Relaxed structures: Fm-3m Ca(100) on Fd-3m YNi2(100)

8 cells of Ca(100) on 5 of YNi2(100), with [010] along [01-3]; the film is strained by +1.1% and +1.1% in the plane and −1.6% along its normal. The learned potential PET-MAD placed the film on the substrate, for up to three pairs of terminations. DFT then relaxed up to 6 Å on each side of the interface, with the rest of the substrate held and the rest of the film rigid, and the same atoms of each slab alone.

The interface (Ca40Ni70Y35), relaxed in r2SCAN+rVV10:
145
Lattice="5.0211 10.0423 0 -10.0423 5.0211 0 0 0 38.4" pbc="T T F"
Y 0.005 2.504 6.943
Y -5.016 7.525 6.943
Y 0.005 7.525 6.943
Y -5.016 12.546 6.943
Y 0.005 12.546 6.943
Ni -7.529 3.778 7.982
Ni -2.508 3.778 7.982
Ni -7.529 6.256 7.986
Ni -2.507 6.255 7.986
Ni 2.514 6.255 7.986
Ni -7.529 8.799 7.982
Ni -2.508 8.799 7.982
Ni 2.513 8.799 7.982
Ni -2.507 11.277 7.986
Ni 2.514 11.277 7.986
Y -5.021 5.015 8.834
Y 0.001 5.015 8.834
Y -5.021 10.036 8.834
Y 0.001 10.036 8.834
Y -5.021 15.057 8.834
Ni -3.793 2.509 9.619
Ni -1.231 2.509 9.62
Ni 1.228 2.509 9.619
Ni -6.252 7.53 9.62
Ni -3.793 7.53 9.619
Ni -1.231 7.53 9.62
Ni 1.228 7.53 9.619
Ni -6.252 12.551 9.62
Ni -3.793 12.551 9.619
Ni -1.231 12.551 9.62
Y -7.531 5.021 10.571
Y -2.51 5.021 10.571
Y 2.512 5.021 10.571
Y -2.51 10.043 10.571
Y 2.512 10.043 10.571
Ni 0.001 1.257 11.429
Ni -5.02 3.762 11.427
Ni 0.001 3.762 11.427
Ni -5.021 6.278 11.429
Ni 0.001 6.278 11.429
Ni -5.02 8.783 11.427
Ni 0.001 8.783 11.427
Ni -5.021 11.299 11.429
Ni 0.001 11.299 11.429
Ni -5.02 13.804 11.427
Y -2.511 2.511 12.31
Y -7.532 7.532 12.31
Y -2.511 7.532 12.31
Y 2.511 7.532 12.31
Y -2.511 12.553 12.31
Ni -8.787 5.021 13.197
Ni -6.276 5.021 13.197
Ni -3.766 5.021 13.197
Ni -1.255 5.021 13.197
Ni 1.255 5.021 13.197
Ni -6.276 10.042 13.197
Ni -3.766 10.042 13.197
Ni -1.255 10.042 13.197
Ni 1.255 10.042 13.197
Ni 3.766 10.042 13.197
Y -5.021 2.511 14.079
Y -0.008 2.485 14.074
Y -5.032 7.528 14.069
Y 0.011 7.535 14.069
Y -5.012 12.578 14.074
Ni -2.509 6.269 14.939
Ni -2.512 8.795 14.939
Ni -7.523 3.772 14.993
Ni -2.511 3.757 14.992
Ni -7.557 6.275 14.96
Ni 2.537 6.272 14.961
Ni -7.558 8.79 14.962
Ni 2.537 8.788 14.96
Ni -2.509 11.306 14.991
Ni 2.502 11.292 14.993
Y -0.003 4.97 15.835
Y -5.018 10.092 15.834
Y -0.002 0 15.887
Y -4.992 4.991 15.87
Y -0.025 10.072 15.87
Ni -6.344 7.545 16.645
Ni -3.771 7.53 16.617
Ni -1.251 7.535 16.616
Ni 1.322 7.519 16.643
Ni -3.715 2.507 16.78
Ni -1.319 2.501 16.775
Ni 1.231 2.531 16.76
Ni -6.25 12.532 16.759
Ni -3.7 12.561 16.774
Ni -1.304 12.556 16.779
Y -7.493 5.182 17.759
Y -2.503 9.814 17.849
Y 2.473 9.873 17.766
Y 2.512 5.027 17.88
Y -2.517 5.255 17.852
Ni 0.067 6.246 18.171
Ni -5.09 8.817 18.172
Ni -5.069 6.401 18.314
Ni 0.045 8.662 18.312
Ni -0.073 1.215 18.39
Ni -4.997 3.747 18.401
Ni -0.086 3.777 18.417
Ni -4.931 11.287 18.417
Ni -0.02 11.317 18.401
Ni -4.944 13.847 18.39
Ca -2.415 2.372 19.856
Ca -2.596 12.694 19.86
Ca -8.429 7.468 20.29
Ca 3.434 7.598 20.305
Ca -0.179 5.994 20.713
Ca -4.823 9.072 20.713
Ca -4.651 5.219 20.757
Ca -0.36 9.845 20.756
Ca -10.03 5.024 22.948
Ca -7.522 10.043 23.347
Ca -5.01 2.511 23.391
Ca -1.278 3.698 23.403
Ca -2.5 7.532 23.413
Ca -3.722 11.367 23.405
Ca -6.403 6.359 23.577
Ca 1.404 8.709 23.577
Ca -2.499 1.257 26.111
Ca -7.52 3.768 26.111
Ca -3.755 5.023 26.111
Ca 0.011 6.278 26.111
Ca -8.776 7.534 26.111
Ca -5.01 8.789 26.111
Ca -1.244 10.044 26.111
Ca -6.265 12.555 26.111
Ca -5.011 2.508 28.822
Ca -1.245 3.763 28.822
Ca -10.032 5.018 28.822
Ca -6.266 6.274 28.822
Ca -2.5 7.529 28.822
Ca 1.266 8.784 28.822
Ca -7.521 10.04 28.822
Ca -3.756 11.295 28.822
Ca -3.754 5.012 31.459
Ca 0.012 6.267 31.459
Ca -8.775 7.522 31.459
Ca -5.009 8.778 31.459
Ca -1.243 10.033 31.459
Ca 2.523 11.288 31.459
Ca -6.264 12.544 31.459
Ca -2.498 13.799 31.459

The strained slab of Fm-3m Ca(100) alone (Ca40), relaxed in r2SCAN+rVV10:
40
Lattice="5.0211 10.0423 0 -10.0423 5.0211 0 0 0 24" pbc="T T F"
Ca -3.815 5 6.65
Ca -2.435 1.276 6.653
Ca -0.045 6.235 6.65
Ca -8.704 7.535 6.655
Ca 3.715 7.516 6.655
Ca -4.944 8.817 6.651
Ca -1.172 10.051 6.651
Ca -2.553 13.776 6.652
Ca -5.008 2.51 9.298
Ca -1.244 3.767 9.298
Ca -10.03 5.021 9.3
Ca -6.259 6.278 9.297
Ca -2.497 7.531 9.293
Ca 1.265 8.785 9.298
Ca -7.518 10.041 9.298
Ca -3.75 11.295 9.299
Ca -2.497 1.26 12.003
Ca -7.518 3.771 12.003
Ca -3.752 5.026 12.003
Ca 0.014 6.281 12.003
Ca -8.773 7.536 12.003
Ca -5.007 8.792 12.003
Ca -1.241 10.047 12.003
Ca -6.262 12.557 12.003
Ca -5.008 2.51 14.714
Ca -1.242 3.766 14.714
Ca -10.029 5.021 14.714
Ca -6.263 6.276 14.714
Ca -2.497 7.532 14.714
Ca 1.268 8.787 14.714
Ca -7.519 10.042 14.714
Ca -3.753 11.297 14.714
Ca -2.495 1.249 17.35
Ca -7.517 3.759 17.35
Ca -3.751 5.015 17.35
Ca 0.015 6.27 17.35
Ca -8.772 7.525 17.35
Ca -5.006 8.78 17.35
Ca -1.24 10.036 17.35
Ca -6.261 12.546 17.35

The interface (Ca40Ni70Y35), relaxed in r2SCAN+rVV10:
145
Lattice="5.0211 10.0423 0 -10.0423 5.0211 0 0 0 38.4" pbc="T T F"
Ni -7.528 3.786 7.136
Ni -2.507 3.786 7.136
Ni -7.53 6.259 7.139
Ni -2.509 6.259 7.139
Ni 2.512 6.259 7.139
Ni -7.528 8.807 7.136
Ni -2.507 8.807 7.136
Ni 2.514 8.807 7.136
Ni -2.509 11.28 7.139
Ni 2.512 11.28 7.139
Y 0.001 0 7.452
Y -5.021 5.021 7.452
Y 0.001 5.021 7.452
Y -5.021 10.042 7.452
Y 0.001 10.042 7.452
Ni -3.79 2.511 8.714
Ni -1.227 2.511 8.712
Ni 1.231 2.511 8.714
Ni -6.248 7.532 8.712
Ni -3.79 7.532 8.714
Ni -1.227 7.532 8.712
Ni 1.231 7.532 8.714
Ni -6.248 12.553 8.712
Ni -3.79 12.553 8.714
Ni -1.227 12.553 8.712
Y -7.529 5.019 9.506
Y -2.508 5.019 9.506
Y -7.529 10.04 9.506
Y -2.508 10.04 9.506
Y 2.513 10.04 9.506
Ni 0.001 1.236 10.409
Ni -5.019 3.783 10.41
Ni 0.002 3.783 10.41
Ni -5.02 6.257 10.409
Ni 0.001 6.257 10.409
Ni -5.019 8.804 10.41
Ni 0.002 8.804 10.41
Ni -5.02 11.278 10.409
Ni 0.001 11.278 10.409
Ni -5.019 13.825 10.41
Y -2.51 2.508 11.285
Y -7.532 7.53 11.285
Y -2.51 7.53 11.285
Y 2.511 7.53 11.285
Y -2.51 12.551 11.285
Ni -8.787 5.021 12.179
Ni -6.276 5.021 12.179
Ni -3.766 5.021 12.179
Ni -1.255 5.021 12.179
Ni 1.255 5.021 12.179
Ni -6.276 10.042 12.179
Ni -3.766 10.042 12.179
Ni -1.255 10.042 12.179
Ni 1.255 10.042 12.179
Ni 3.766 10.042 12.179
Y 0.013 2.558 13.065
Y 0.018 7.503 13.08
Y -5.041 7.566 13.083
Y -5.041 12.502 13.056
Y 0.007 12.544 13.056
Ni -2.5 3.733 13.919
Ni -7.513 3.78 13.89
Ni -7.515 6.295 13.909
Ni 2.514 6.251 13.938
Ni -7.54 8.809 13.941
Ni 2.49 8.767 13.917
Ni -2.517 11.323 13.897
Ni 2.49 11.286 13.917
Ni -2.509 6.292 13.982
Ni -2.519 8.759 13.979
Y 5.007 10.044 14.748
Y -4.81 5.024 14.87
Y -0.221 10.027 14.894
Y -0.193 5 14.952
Y -4.823 10.062 14.97
Ni -3.743 12.557 15.639
Ni -1.265 12.576 15.62
Ni -3.727 2.508 15.686
Ni -1.313 2.508 15.728
Ni 1.232 2.523 15.733
Ni 1.304 7.492 15.718
Ni -6.336 7.564 15.724
Ni -6.277 12.512 15.724
Ni -3.826 7.537 15.771
Ni -1.2 7.49 15.766
Y -7.498 5.077 16.409
Y 2.469 10 16.448
Y 2.489 4.978 16.56
Ni -5.003 3.776 17.326
Y -2.556 5.588 17.276
Y -2.472 9.341 17.304
Ni -0.023 11.28 17.313
Ni -4.993 13.84 17.324
Ni -0.049 1.218 17.392
Ni -0.079 3.752 17.475
Ni 0.184 6.233 17.508
Ni -5.227 6.323 17.521
Ni 0.198 8.736 17.505
Ni -4.977 11.26 17.491
Ni -5.247 8.804 17.565
Y -2.505 12.533 18.015
Y -2.588 2.463 18.254
Y 2.722 7.587 18.392
Y -7.771 7.362 18.486
Y -4.442 7.654 19.729
Ca -5.402 4.479 19.905
Ca -0.814 7.285 19.931
Ca -0.037 10.755 19.927
Ca -4.899 14.871 20.001
Ca -0.452 3.876 20.289
Ca -3.951 11.046 20.486
Ca -7.182 10.018 20.694
Ca 2.047 8.528 21.715
Ca -8.152 6.98 22.791
Ca -3.244 5.159 22.879
Ca -2.157 1.596 22.968
Ca -1.916 13.319 23.036
Ca -1.17 9.54 23.21
Ca -4.746 8.533 23.293
Ca 0.465 5.781 23.433
Ca -5.55 12.239 23.499
Ca -0.796 3.459 25.937
Ca -5.817 5.97 25.937
Ca -2.051 7.225 25.937
Ca 1.715 8.48 25.937
Ca -7.072 9.736 25.937
Ca -3.307 10.991 25.937
Ca 0.459 12.246 25.937
Ca -4.562 14.757 25.937
Ca -3.308 4.71 28.649
Ca 0.458 5.965 28.649
Ca -8.329 7.22 28.649
Ca -4.563 8.476 28.649
Ca -0.797 9.731 28.649
Ca 2.969 10.986 28.649
Ca -5.818 12.242 28.649
Ca -2.052 13.497 28.649
Ca -0.795 3.448 31.285
Ca -5.816 5.959 31.285
Ca -2.05 7.214 31.285
Ca 1.716 8.469 31.285
Ca -7.071 9.725 31.285
Ca -3.306 10.98 31.285
Ca 0.46 12.235 31.285
Ca -4.561 14.746 31.285
